Relaxed point defects in ZrLu2O5 (P-1)

Each is one defect in a periodic cell, named by the atoms that it adds and removes. Nearby atoms may have rearranged, and its site needn't be the most stable one. Unless it was free, the lattice is the bulk crystal's, which may come from another functional.

O in place of one Zr atom (Lu16O41Zr7, charge -1, atomic moments summing to 0.9 μB), loosely relaxed in r2SCAN:
64
Lattice="0.0733 -3.7293 8.908 6.3398 7.3392 0.0062 -6.4241 7.4121 -0.0679" pbc="T T T"
Zr -0.04 3.504 0.034
Lu 3.393 9.226 -0.007
Lu -2.958 9.274 0.04
Zr -0.098 11.14 -0.029
O -0.719 9.279 0.192
O 1.868 10.872 0.394
O 1.939 3.355 0.482
O -0.841 1.759 0.594
O -3.931 7.515 0.816
O 1.893 7.611 0.799
O -0.684 7.206 1.873
O -3.072 5.224 2.135
O 3.308 5.458 2.056
O -0.253 11.163 2.137
O 0.037 -0.188 2.201
O -0.189 3.798 2.203
O 3.318 9.346 2.284
O -2.961 9.568 2.266
Zr -4.172 7.508 2.745
Lu 1.931 10.973 2.733
Lu -0.929 1.707 2.848
Lu 1.994 3.72 2.778
Zr 2.319 7.399 2.792
Lu -1.067 9.017 3.003
Lu 5.252 5.537 3.095
Lu -1.164 5.567 3.092
O 1.139 5.92 3.641
O 1.176 1.645 3.681
O -5.216 5.949 3.716
O 1.083 8.816 3.68
O -2.45 7.339 3.906
O 4.073 7.308 3.886
O -4.121 3.692 4.948
O 2.417 3.723 4.926
O -1.137 2.209 5.138
O 5.305 4.954 5.131
O -1.175 5.156 5.214
O -1.18 9.42 5.165
Lu -5.339 5.433 5.789
Lu 1.157 5.477 5.759
Lu 0.945 9.258 5.845
Lu 0.989 1.975 5.876
Zr -2.331 3.63 6.021
Lu -1.953 0.088 6.098
Zr 4.097 3.544 6.088
Lu -2.018 7.33 6.061
O 2.944 1.504 6.539
O 0.224 -0.15 6.638
O -3.382 1.671 6.566
O 0.216 7.28 6.649
O 3.108 5.762 6.678
O -3.355 5.59 6.774
O 0.624 3.835 6.93
O 0.047 11.07 6.936
O -1.918 3.409 8.008
O 3.928 3.519 8.03
O -1.943 7.722 8.339
O 0.802 9.384 8.31
O 0.247 10.737 8.333
O -1.867 0.239 8.372
O 0.682 1.733 8.545
Lu 2.906 1.763 8.774
Lu -3.32 1.815 8.854
Zr 0.037 3.613 8.863

O in place of one Zr atom (Lu16O41Zr7, charge -3, atomic moments summing to 0.9 μB), loosely relaxed in r2SCAN:
64
Lattice="0.0733 -3.7293 8.908 6.3398 7.3392 0.0062 -6.4241 7.4121 -0.0679" pbc="T T T"
Lu 3.328 9.217 0.028
Zr -0.072 11.224 -0.001
Lu -2.917 9.24 0.058
O 1.948 3.312 0.447
O 1.86 10.753 0.519
O -0.934 1.782 0.628
O 1.876 7.585 0.799
O -3.875 7.464 0.875
O -0.706 7.275 1.891
O -3.062 5.169 2.131
O 3.292 5.457 2.053
O -0.179 3.749 2.187
O -2.832 9.729 2.206
O -0.266 11.121 2.16
O -0.012 -0.192 2.256
O 3.317 9.309 2.325
Lu 2.01 3.702 2.731
Zr -4.354 7.303 2.742
Lu -0.913 1.639 2.848
Zr 2.277 7.416 2.82
Lu 1.898 10.94 2.813
Lu -1.154 5.544 3.03
Lu 5.288 5.559 3.088
Lu -1.113 9.016 3.119
O 1.252 1.617 3.644
O 1.108 5.905 3.635
O -5.16 5.668 3.712
O 1.06 8.822 3.732
O 4.002 7.282 3.893
O -2.514 7.357 3.943
O 2.39 3.725 4.901
O -1.118 2.125 5.119
O -4.106 3.628 5.068
O -1.159 5.024 5.117
O 5.21 5.153 5.204
O -1.165 9.579 5.257
Lu 1.054 5.439 5.746
Lu 1.012 1.958 5.789
Lu -5.255 5.46 5.797
Zr -2.3 3.546 6.021
Lu -1.946 -0.007 6.053
Zr 4.035 3.671 6.097
Lu -2.053 7.359 6.096
Lu 0.925 9.278 6.079
O -3.343 1.593 6.538
O 0.271 -0.086 6.577
O 2.921 1.518 6.565
O 0.138 7.252 6.551
O -3.251 5.61 6.748
O 3.01 5.718 6.7
O 0.611 3.74 6.915
O 0.098 11.253 6.945
O -1.947 3.347 8.017
O 3.958 3.52 8.042
O -5.692 4.695 7.987
O -1.873 0.156 8.32
O 0.872 9.167 8.289
O -1.953 7.733 8.363
O 0.635 1.681 8.683
Zr 0.072 -0.318 8.815
Lu -3.381 1.727 8.839
Lu 2.89 1.759 8.793
Zr 0.008 3.603 8.869
O -0.601 5.535 8.862

O in place of one Zr atom (Lu16O41Zr7, charge -5, atomic moments summing to 0.9 μB), loosely relaxed in r2SCAN:
64
Lattice="0.0733 -3.7293 8.908 6.3398 7.3392 0.0062 -6.4241 7.4121 -0.0679" pbc="T T T"
Lu 3.355 9.243 0.003
Zr -0.116 11.186 -0.022
Lu -3.195 9.31 0.072
O -0.838 9.212 0.301
O 1.799 10.688 0.521
O -0.918 1.812 0.659
O 2.001 3.635 0.671
O 1.879 7.581 0.785
O -3.863 7.399 0.942
O -0.622 7.095 1.903
O -3.051 5.032 2.106
O 3.371 5.548 2.085
O -0.324 11.16 2.184
O -0.01 -0.119 2.269
O -0.15 3.739 2.27
O 3.323 9.32 2.306
O -2.999 9.612 2.276
Zr -4.381 7.365 2.822
Zr 2.319 7.424 2.796
Lu 1.856 10.929 2.821
Lu -0.915 1.69 2.9
Lu 2.01 3.773 2.864
Lu -1.116 8.958 2.886
Lu -1.217 5.469 3.064
Lu 5.326 5.624 3.128
O 1.181 5.904 3.651
O 1.044 8.823 3.654
O 1.216 1.638 3.774
O -5.18 5.689 3.759
O -2.54 7.221 3.866
O 4.019 7.377 3.915
O -4.048 3.596 5.007
O 2.497 3.756 4.999
O -1.261 9.263 5.047
O -1.139 5.045 5.142
O -1.105 2.18 5.164
O 5.091 5.242 5.21
Lu 1.155 5.461 5.756
Lu 1.011 1.975 5.948
Lu -5.376 5.301 5.924
Zr -2.312 3.572 6.05
Lu -2.042 7.294 6.019
Lu 0.901 9.213 5.993
Lu -1.943 0.023 6.087
Zr 4.307 3.488 6.078
O 0.245 -0.081 6.52
O -0.082 10.95 6.51
O 2.97 1.48 6.584
O -3.366 1.624 6.569
O 0.102 7.182 6.624
O -3.2 5.544 6.711
O 2.935 5.925 6.794
O 0.563 3.865 6.947
O -1.946 3.287 8.04
O 3.959 3.564 8.005
O 1.171 -1.983 8.194
O -1.988 7.683 8.345
O 0.823 9.134 8.323
O -1.824 0.185 8.372
O 0.692 1.735 8.435
Zr 0.164 -0.315 8.818
Lu 2.924 1.815 8.812
Lu -3.413 1.7 8.855
Zr -0.045 3.604 8.864

O in place of one Zr atom (Lu16O41Zr7, charge +1, atomic moments summing to 0.9 μB), loosely relaxed in r2SCAN:
64
Lattice="0.0733 -3.7293 8.908 6.3398 7.3392 0.0062 -6.4241 7.4121 -0.0679" pbc="T T T"
Lu -3.366 5.552 -0.013
Lu -2.941 9.334 -0.004
Zr -0.09 11.099 -0.018
Zr -0.065 3.474 0.05
O -0.707 9.281 0.263
O 1.885 10.895 0.395
O 1.919 3.352 0.497
O -0.805 1.678 0.618
O -3.964 7.584 0.749
O 1.905 7.587 0.786
O -0.7 7.206 1.881
O 3.255 5.425 2.055
O -0.273 3.771 2.209
O -3.184 5.345 2.216
O -0.216 11.137 2.188
O 3.332 9.3 2.269
O -2.956 9.536 2.284
O 0.295 -0.535 2.491
Zr -3.994 7.665 2.702
Lu 1.976 10.905 2.69
Lu 1.91 3.716 2.764
Zr 2.313 7.356 2.772
Lu -0.932 1.646 2.867
Lu -0.999 9.041 3
Lu -1.169 5.569 3.113
Lu 5.104 5.39 3.165
O 1.161 1.666 3.632
O 1.108 5.896 3.633
O -5.477 6.306 3.652
O 1.112 8.796 3.695
O 4.095 7.262 3.88
O -2.399 7.368 3.933
O 2.373 3.727 4.895
O -4.189 3.771 4.91
O -1.187 2.231 5.11
O 5.377 4.796 5.164
O -1.162 9.43 5.221
O -1.171 5.184 5.254
Lu -5.354 5.527 5.724
Lu 0.948 1.984 5.846
Lu 1.142 5.485 5.768
Lu 0.942 9.275 5.812
Zr -2.371 3.68 6.019
Lu -1.993 0.134 6.121
Zr 3.999 3.513 6.085
Lu -2 7.366 6.08
O 2.91 1.516 6.53
O 0.169 -0.137 6.638
O -3.418 1.739 6.613
O -3.395 5.619 6.748
O 3.14 5.723 6.656
O 0.246 7.313 6.705
O 0.682 3.828 6.954
O 0.2 11.168 7.089
O -1.914 3.456 7.991
O 4.026 3.465 8.038
O -1.893 0.222 8.398
O -5.9 3.49 8.389
O -1.942 7.71 8.356
O 0.756 9.465 8.381
O 0.644 1.709 8.576
Lu 2.875 1.746 8.771
Zr 0.029 3.591 8.861
Lu 3.489 5.454 8.888

Lu in place of one O atom (Lu17O39Zr8, charge +1), loosely relaxed in r2SCAN:
64
Lattice="0.0733 -3.7293 8.908 6.3398 7.3392 0.0062 -6.4241 7.4121 -0.0679" pbc="T T T"
Zr -0.011 3.585 0.047
Zr 0.006 7.415 -0.028
Zr -0.151 11.307 -0.003
Zr -0.23 14.54 -0.035
Lu -3.012 9.191 0.092
Lu 3.363 9.34 0.072
O -0.777 9.26 0.408
O 1.856 10.871 0.449
O -0.769 1.774 0.498
O 1.963 3.349 0.622
O -4.402 7.506 0.567
O 1.922 7.769 0.767
O -0.569 7.126 1.901
O -3.15 5.43 2.027
O 3.21 5.584 2.019
O -0.074 -0.088 2.131
O -0.198 11.13 2.158
O -0.251 3.811 2.253
O 3.42 9.425 2.302
Zr -4.387 7.131 2.582
Lu -0.788 9.14 2.633
Lu 1.901 4.064 2.727
Lu 1.951 11.019 2.743
Zr 2.336 7.482 2.77
Lu 5.261 5.564 2.932
Lu -0.901 1.729 3.008
Lu -1.229 5.582 3.107
O -5.274 5.649 3.589
O 1.111 8.878 3.634
O 1.13 5.942 3.662
O 4.049 7.377 3.845
O 1.222 1.352 3.929
O -2.676 7.163 4.042
Lu -3.197 9.212 4.351
O 2.689 3.849 4.807
O -4.051 3.68 4.935
O -1.203 9.798 4.873
O 5.298 5.451 5.135
O -1.066 2.121 5.234
O -1.165 5.049 5.218
Lu -5.263 5.453 5.712
Lu 1.181 5.506 5.771
Lu 0.882 9.334 5.831
Lu -1.909 0.047 6.036
Zr -2.359 3.533 6.057
Zr 4.406 4.011 6.134
Lu -1.988 6.942 6.143
Lu 0.835 1.835 6.259
O 2.955 1.379 6.499
O -3.376 1.639 6.468
O 0.146 7.272 6.489
O 3.161 5.706 6.745
O 0.262 -0.21 6.801
O -3.357 5.407 6.846
O 0.06 11.25 6.756
O 0.678 3.86 6.945
O -1.919 3.384 8.082
O 4.238 3.514 8.132
O 0.85 9.215 8.082
O -2.029 7.417 8.249
O -1.851 0.265 8.381
O 0.816 1.771 8.54
Lu -3.385 1.744 8.708
Lu 3.15 1.685 8.748

Lu in place of one O atom (Lu17O39Zr8, charge +3), loosely relaxed in r2SCAN:
64
Lattice="0.0733 -3.7293 8.908 6.3398 7.3392 0.0062 -6.4241 7.4121 -0.0679" pbc="T T T"
Zr -0.041 7.369 -0.029
Zr -0.037 3.66 0.063
Lu -3.011 9.277 0.115
Lu 3.398 9.274 0.081
O -0.777 9.239 0.34
O 1.899 10.776 0.416
O -0.707 1.812 0.525
O 1.957 3.421 0.591
O -4.409 7.613 0.574
O 1.933 7.677 0.73
O -0.613 7.18 1.918
O -0.172 -0.273 2.028
O -3.187 5.422 2.019
O 3.288 5.587 1.986
O -0.201 11.221 1.998
O -0.263 3.844 2.246
O 3.428 9.381 2.291
Zr -4.446 7.065 2.598
Lu -0.747 9.214 2.599
Lu 1.907 4.105 2.707
Lu 1.965 11.002 2.749
Zr 2.359 7.48 2.764
Lu -0.905 1.676 2.996
Lu 5.206 5.486 3.103
Lu -1.259 5.608 3.112
O -5.331 5.597 3.605
O 1.152 5.974 3.635
O 1.133 8.93 3.622
O 1.2 1.296 3.851
O 4.058 7.341 3.877
O -2.81 7.122 4.085
Lu -3.213 9.211 4.276
O 2.665 3.839 4.787
O -3.993 3.703 4.948
O -1.199 9.759 4.866
O -1.094 2.119 5.205
O -1.159 5.122 5.222
O 5.284 5.383 5.235
Lu -5.217 5.492 5.722
Lu 1.194 5.45 5.737
Lu 0.921 9.34 5.818
Lu -1.934 0.012 6.075
Zr -2.301 3.572 6.069
Lu 0.819 1.845 6.2
Zr 4.383 3.908 6.189
Lu -1.987 7.026 6.161
O 2.987 1.539 6.483
O -3.412 1.634 6.513
O 0.21 7.236 6.561
O 0.253 -0.188 6.792
O 3.158 5.598 6.785
O 0.149 11.246 6.764
O 0.561 3.854 6.92
O -3.317 5.493 6.879
O -1.955 3.365 8.108
O 4.375 3.432 8.226
O -1.952 7.597 8.311
O 0.728 9.207 8.3
O -1.88 0.238 8.386
O 0.785 1.781 8.476
Lu -3.39 1.743 8.713
Lu 3.013 1.741 8.735
Zr 0.053 7.359 8.758
Zr -0.01 11.018 8.821

Lu in place of one O atom (Lu17O39Zr8, charge +5), loosely relaxed in r2SCAN:
64
Lattice="0.0733 -3.7293 8.908 6.3398 7.3392 0.0062 -6.4241 7.4121 -0.0679" pbc="T T T"
Zr -0.015 7.455 -0.015
Zr -0.094 11.078 0.012
Zr -0.087 3.612 0.09
Lu 3.364 9.27 0.074
O -0.776 1.772 0.548
O -4.387 7.624 0.533
O -0.955 9.214 0.549
O 1.83 10.74 0.457
O 1.96 3.357 0.637
O 1.998 7.628 0.649
O -0.177 -0.277 2.046
O -3.183 5.439 2.012
O 3.243 5.524 1.968
O -0.238 7.165 1.983
O -0.335 3.838 2.226
O -0.304 11.144 2.171
O 3.358 9.36 2.287
Zr -4.435 7.105 2.526
Lu 1.804 4.053 2.735
Zr 2.27 7.43 2.72
Lu -0.775 9.047 2.827
Lu 1.944 11.006 2.774
Lu -0.963 1.684 2.939
Lu -1.21 5.628 3.046
Lu 5.131 5.521 3.128
O 1.394 1.645 3.366
O -5.253 5.715 3.635
O -2.52 7.561 3.559
O 1.159 5.881 3.691
O 1.113 8.912 3.683
O 3.966 7.319 3.87
O 3.091 3.922 4.545
Lu 3.094 1.839 4.583
O -4.037 3.695 4.956
O -1.25 9.543 5.104
O -1.066 2.112 5.159
O -1.186 5.189 5.156
O 5.39 5.45 5.233
Lu -5.203 5.522 5.742
Lu 1.22 5.511 5.78
Lu 0.944 9.329 5.887
Zr -2.314 3.582 6
Lu -1.975 0.01 6.057
Lu -1.862 7.118 6.112
Zr 4.517 3.987 6.176
Lu 0.653 1.81 6.399
O 2.717 1.227 6.474
O -3.387 1.658 6.522
O -3.254 5.541 6.744
O 0.248 7.195 6.669
O 3.203 5.572 6.753
O 0.191 11.257 6.787
O 0.187 -0.23 6.865
O 0.691 3.871 6.945
O -1.915 3.4 8.042
O 4.386 3.349 8.165
O -1.971 7.579 8.246
O -1.919 0.218 8.402
O 0.688 9.168 8.384
O 0.677 1.785 8.581
Lu -3.395 1.734 8.712
Lu 2.968 1.725 8.755
Lu -2.978 5.534 8.802
Zr 6.357 3.571 8.905

Lu in place of one O atom (Lu17O39Zr8, charge -1), loosely relaxed in r2SCAN:
64
Lattice="0.0733 -3.7293 8.908 6.3398 7.3392 0.0062 -6.4241 7.4121 -0.0679" pbc="T T T"
Lu 3.383 9.249 0.004
Zr -0.2 14.467 -0.019
O -0.675 1.762 0.341
O 2.032 3.442 0.533
O 1.955 10.86 0.555
O -4.425 7.481 0.661
O 2.06 7.553 0.713
O -0.874 9.401 0.757
Lu -2.002 11.138 1.452
O -0.264 7.206 2.021
O -0.182 -0.053 2.097
O -3.099 5.443 2.091
O 3.288 5.399 2.051
O -0.264 3.764 2.206
O -3.077 9.392 2.221
O 3.336 9.379 2.241
Zr -4.241 7.431 2.738
Zr 2.139 7.371 2.791
Lu 1.946 11.034 2.777
Lu -1.023 1.737 2.898
Lu 1.808 3.687 2.942
Lu -1.15 5.601 3.051
Lu -1.05 8.917 3.169
Lu 5.387 5.712 3.3
O 1.159 1.588 3.692
O 1.192 5.754 3.702
O -5.215 5.9 3.706
O 1.115 8.927 3.666
O 3.884 7.286 3.911
O -2.498 7.356 3.891
O -3.872 3.735 4.922
O -1.127 2.067 5.062
O 2.369 3.642 5.055
O -1.194 5.169 5.128
O -1.145 9.449 5.302
O 5.284 5.289 5.378
Lu -5.19 5.468 5.798
Lu 0.986 1.875 5.877
Lu 1.058 5.354 5.9
Lu 1.07 9.409 5.894
Zr 4.185 3.658 5.971
Lu -1.95 -0.015 6.098
Zr -2.103 3.566 6.058
Lu -1.991 7.372 6.053
O 0.254 7.332 6.316
O 2.943 1.524 6.593
O -3.232 1.715 6.581
O 0.298 -0.112 6.711
O 3.085 5.659 6.743
O 0.159 3.616 6.756
O -3.279 5.659 6.773
O 0.428 11.244 6.944
O 4.34 3.413 8.078
O 0.909 9.116 8.126
O -1.981 3.525 8.202
O -1.832 7.663 8.246
O -1.86 0.223 8.393
Zr 0.28 7.161 8.474
O 0.692 1.862 8.575
Lu 2.864 1.847 8.709
Lu -3.354 1.761 8.813
Zr 0.084 3.915 8.843
Lu -3.089 5.301 8.832
Zr 0.096 -0.066 8.871

Lu in place of one O atom (Lu17O39Zr8, charge -3), loosely relaxed in r2SCAN:
64
Lattice="0.0733 -3.7293 8.908 6.3398 7.3392 0.0062 -6.4241 7.4121 -0.0679" pbc="T T T"
Lu 3.313 9.28 -0.005
O -0.907 1.812 0.506
O 1.974 10.922 0.558
O 2.101 3.58 0.687
O -4.357 7.389 0.717
O 2.038 7.556 0.721
O -0.601 9.451 0.958
Lu -2.007 11.04 1.454
O 3.456 5.47 2.032
O -0.31 7.099 1.998
O -0.122 -0.035 2.062
O -3.105 5.376 2.117
O -3.072 9.298 2.191
O -0.21 3.713 2.25
O 3.274 9.388 2.274
Zr -4.235 7.409 2.763
Zr 2.2 7.363 2.784
Lu 1.896 11.042 2.792
Lu -1.048 1.728 2.888
Lu 1.837 3.652 2.988
Lu -1.159 5.515 3.027
Lu -1.047 8.821 3.139
Lu 5.415 5.751 3.261
O 1.173 1.589 3.72
O 1.278 5.734 3.692
O 1.095 8.838 3.685
O -5.207 5.909 3.771
O -2.495 7.277 3.887
O 3.926 7.358 3.892
O -3.916 3.699 4.932
O -1.129 2.131 5.063
O 2.438 3.632 5.107
O -1.136 5.144 5.105
O 5.212 5.388 5.341
O -1.213 9.328 5.258
Lu 1.002 1.903 5.908
Lu 1.092 5.358 5.909
Lu -5.274 5.453 5.878
Lu 1.043 9.341 5.868
Zr 4.332 3.643 5.956
Lu -1.981 7.323 6.041
Lu -1.942 0.047 6.093
Zr -2.137 3.619 6.069
O 0.247 7.32 6.309
O 0.26 -0.056 6.627
O 2.921 1.397 6.638
O -3.244 1.752 6.595
O -3.242 5.593 6.647
O 0.099 11.116 6.653
O 0.185 3.643 6.788
O 3.048 5.791 6.754
O 4.313 3.469 8.048
O 0.897 9.205 8.124
O -2.016 3.643 8.205
O -1.846 7.513 8.26
O -1.812 0.25 8.37
O 0.715 1.833 8.55
Zr 0.294 7.21 8.504
Lu 2.888 1.876 8.725
Lu -3.401 5.387 8.736
Zr 0.167 -0.175 8.809
Lu -3.331 1.767 8.819
Zr -6.307 3.724 8.769
Zr 0.04 3.918 8.864

Lu in place of one O atom (Lu17O39Zr8, charge +2, atomic moments summing to 0.6 μB), loosely relaxed in r2SCAN:
64
Lattice="0.0733 -3.7293 8.908 6.3398 7.3392 0.0062 -6.4241 7.4121 -0.0679" pbc="T T T"
Zr -0.196 14.593 -0.046
Zr -0.029 3.603 0.051
Lu -3.01 9.222 0.095
Lu 3.368 9.312 0.076
O -0.76 9.267 0.368
O 1.863 10.831 0.436
O -0.745 1.77 0.492
O 1.957 3.375 0.601
O -4.412 7.545 0.574
O 1.931 7.719 0.745
O -0.577 7.154 1.9
O -3.163 5.428 2.026
O 3.263 5.576 1.992
O -0.114 -0.164 2.109
O -0.204 11.181 2.099
O -0.253 3.813 2.25
O 3.421 9.408 2.295
Zr -4.4 7.112 2.592
Lu -0.771 9.171 2.616
Lu 1.914 4.073 2.712
Zr 2.34 7.478 2.764
Lu 1.957 11.018 2.751
Lu -0.903 1.713 3
Lu 5.236 5.541 3.041
Lu -1.228 5.596 3.105
O -5.288 5.639 3.608
O 1.143 5.948 3.642
O 1.118 8.897 3.626
O 1.219 1.342 3.897
O 4.041 7.358 3.862
O -2.696 7.158 4.047
Lu -3.195 9.216 4.33
O 2.707 3.857 4.792
O -4.041 3.687 4.944
O -1.195 9.793 4.88
O -1.084 2.118 5.216
O -1.158 5.072 5.217
O 5.299 5.436 5.185
Lu -5.246 5.469 5.73
Lu 1.187 5.489 5.756
Lu 0.898 9.337 5.834
Lu -1.929 0.04 6.056
Zr -2.345 3.549 6.057
Lu 0.817 1.831 6.225
Zr 4.403 3.98 6.161
Lu -1.986 6.971 6.151
O 2.944 1.404 6.486
O -3.382 1.646 6.486
O 0.169 7.252 6.537
O 0.247 -0.201 6.801
O 3.163 5.663 6.763
O 0.087 11.257 6.776
O 0.662 3.851 6.931
O -3.337 5.438 6.855
O -1.93 3.387 8.09
O 0.833 9.214 8.131
O 4.282 3.455 8.167
O -2.011 7.502 8.278
O -1.869 0.25 8.389
O 0.785 1.77 8.515
Lu -3.379 1.749 8.713
Lu 3.039 1.701 8.73
Zr 0.063 3.674 8.868
Zr -0.033 7.513 8.859

Lu in place of one O atom (Lu17O39Zr8, charge +4, atomic moments summing to 0.4 μB), loosely relaxed in r2SCAN:
64
Lattice="0.0733 -3.7293 8.908 6.3398 7.3392 0.0062 -6.4241 7.4121 -0.0679" pbc="T T T"
Lu -3 9.259 0.022
Zr -0.03 3.645 0.062
Lu 3.391 9.275 0.089
O -0.793 9.237 0.364
O 1.885 10.768 0.425
O -0.712 1.804 0.532
O 1.972 3.379 0.64
O -4.388 7.631 0.62
O 1.93 7.67 0.734
O -0.651 7.169 1.892
O -0.178 -0.283 2.045
O -3.206 5.409 2.03
O 3.278 5.561 1.994
O -0.243 11.2 2.025
O -0.289 3.839 2.236
O 3.416 9.373 2.297
Zr -4.461 7.04 2.619
Lu -0.73 9.171 2.645
Lu 1.841 4.126 2.73
Lu 1.953 10.995 2.747
Zr 2.369 7.472 2.761
Lu -0.91 1.679 2.978
Lu 5.189 5.487 3.123
Lu -1.267 5.595 3.098
O -5.338 5.599 3.621
O 1.117 5.98 3.624
O 1.127 8.916 3.614
O 1.254 1.388 3.741
O 4.054 7.334 3.882
O -2.746 7.206 3.992
Lu 3.215 1.84 4.401
O 2.737 3.9 4.736
O -1.187 9.79 4.84
O -4.011 3.69 4.947
O -1.08 2.106 5.196
O -1.167 5.126 5.214
O 5.303 5.405 5.257
Lu -5.233 5.473 5.739
Lu 1.2 5.469 5.737
Lu 0.928 9.335 5.827
Zr -2.306 3.555 6.043
Lu -1.936 0.018 6.081
Lu -1.963 7.028 6.128
Lu 0.805 1.839 6.223
Zr 4.403 3.939 6.208
O 2.972 1.525 6.458
O -3.408 1.635 6.517
O 0.213 7.24 6.568
O 0.265 -0.192 6.802
O -3.317 5.504 6.841
O 3.167 5.595 6.791
O 0.142 11.231 6.78
O 0.589 3.856 6.914
O -1.96 3.388 8.084
O 4.378 3.417 8.239
O -1.962 7.577 8.278
O 0.737 9.206 8.327
O -1.873 0.237 8.395
O 0.793 1.774 8.487
Lu -3.38 1.743 8.724
Lu 3.018 1.728 8.746
Zr 0.042 7.361 8.779
Zr -0.015 11.008 8.844
Zr 0.039 3.646 8.873

Lu in place of one O atom (Lu17O39Zr8, charge -2, atomic moments summing to 0.6 μB), loosely relaxed in r2SCAN:
64
Lattice="0.0733 -3.7293 8.908 6.3398 7.3392 0.0062 -6.4241 7.4121 -0.0679" pbc="T T T"
Lu 3.322 9.281 0.018
O -0.887 1.826 0.523
O 2.112 3.577 0.649
O 1.965 10.921 0.566
O -4.359 7.391 0.746
O 2.035 7.556 0.742
O -0.567 9.46 0.923
Lu -1.984 11.013 1.409
O -0.175 -0.103 2.032
O -0.342 7.108 1.974
O -3.108 5.367 2.135
O 3.441 5.41 2.062
O -0.207 3.72 2.242
O -3.046 9.339 2.192
O 3.286 9.39 2.292
Zr -4.232 7.383 2.785
Zr 2.192 7.374 2.803
Lu 1.912 11.024 2.807
Lu -1.023 1.715 2.873
Lu 1.838 3.686 2.97
Lu -1.152 5.513 3.03
Lu -1.034 8.826 3.113
Lu 5.366 5.736 3.284
O 1.172 1.574 3.691
O 1.248 5.751 3.687
O 1.096 8.846 3.686
O -5.233 5.897 3.758
O -2.489 7.299 3.883
O 3.913 7.339 3.907
O -3.927 3.702 4.949
O -1.131 2.125 5.052
O 2.437 3.643 5.074
O -1.149 5.163 5.115
O -1.204 9.364 5.223
O 5.188 5.321 5.336
Lu 1.009 1.894 5.884
Lu 1.094 5.343 5.9
Lu -5.282 5.432 5.867
Lu 1.05 9.347 5.877
Zr 4.294 3.601 6.041
Lu -1.98 7.351 6.033
Lu -1.951 0.026 6.104
Zr -2.116 3.612 6.063
O 0.267 7.324 6.308
O 0.267 -0.064 6.616
O 2.96 1.501 6.643
O -3.243 1.737 6.606
O -3.259 5.65 6.649
O 0.077 11.103 6.664
O 0.171 3.623 6.764
O 3.05 5.756 6.777
O 4.318 3.48 8.105
O -2.017 3.649 8.199
O -1.787 7.613 8.245
O 0.889 9.206 8.161
O -1.809 0.244 8.375
Zr 0.312 7.18 8.464
O 0.708 1.842 8.551
Lu -3.426 5.37 8.724
Zr 0.171 -0.174 8.796
Lu -3.326 1.769 8.829
Lu 2.878 1.893 8.753
Zr -6.282 3.757 8.758
Zr 0.046 3.907 8.84

Zr in place of one O atom (Lu16O39Zr9, charge +2, atomic moments summing to 1.5 μB), relaxed in r2SCAN:
64
Lattice="0.0733 -3.7293 8.908 6.3398 7.3392 0.0062 -6.4241 7.4121 -0.0679" pbc="T T T"
Zr -0.043 7.366 -0.032
Zr -0.027 3.679 0.054
Lu -3.016 9.292 0.119
Lu 3.412 9.277 0.073
O -0.784 9.236 0.337
O 1.904 10.771 0.412
O -0.684 1.828 0.497
O -4.403 7.621 0.545
O 1.961 3.445 0.581
O 1.934 7.687 0.73
O -0.601 7.166 1.921
O -0.185 -0.257 2.014
O -3.165 5.407 2.01
O 3.308 5.607 1.989
O -0.191 11.227 1.996
O -0.256 3.843 2.252
O 3.444 9.386 2.288
Zr -4.424 7.095 2.581
Lu -0.735 9.205 2.61
Lu 1.923 4.122 2.699
Lu 1.962 11.021 2.749
Zr 2.372 7.489 2.767
Lu -0.893 1.674 3.009
Lu 5.233 5.486 3.11
Lu -1.263 5.609 3.121
O -5.329 5.598 3.623
O 1.16 8.935 3.633
O 1.167 6.004 3.66
O 4.073 7.35 3.888
O 1.142 1.201 3.958
O -2.839 7.085 4.134
Zr -3.222 9.196 4.15
O 2.569 3.777 4.82
O -1.216 9.696 4.85
O -3.981 3.7 4.953
O -1.098 2.15 5.206
O -1.162 5.14 5.23
O 5.234 5.315 5.236
Lu -5.238 5.48 5.722
Lu 1.179 5.455 5.745
Lu 0.925 9.332 5.816
Lu -1.925 -0.013 6.077
Lu 0.874 1.868 6.139
Zr -2.292 3.587 6.079
Zr 4.303 3.8 6.177
Lu -2.005 7.082 6.158
O -3.409 1.619 6.516
O 3.064 1.646 6.485
O 0.2 7.247 6.567
O 0.263 -0.176 6.775
O 3.138 5.591 6.787
O 0.139 11.21 6.752
O 0.528 3.86 6.918
O -3.327 5.521 6.881
O -1.959 3.364 8.119
O 4.37 3.448 8.245
O -1.95 7.614 8.328
O 0.728 9.202 8.317
O -1.874 0.242 8.383
O 0.803 1.792 8.457
Lu -3.395 1.743 8.716
Lu 3.016 1.758 8.745
Zr 0.052 7.356 8.768
Zr -0.008 11.021 8.814
